Relaxed crystal structures

KInSe2 (I-42d), relaxed in r2SCAN:
{"group": "I-42d", "cell": {"a": 7.549, "c": 9.184}, "sites": [["K", "4a", 0, 0, 0], ["In", "4b", 0, 0, 0.5], ["Se", "8d", 0.32, 0.25, 0.125]]}
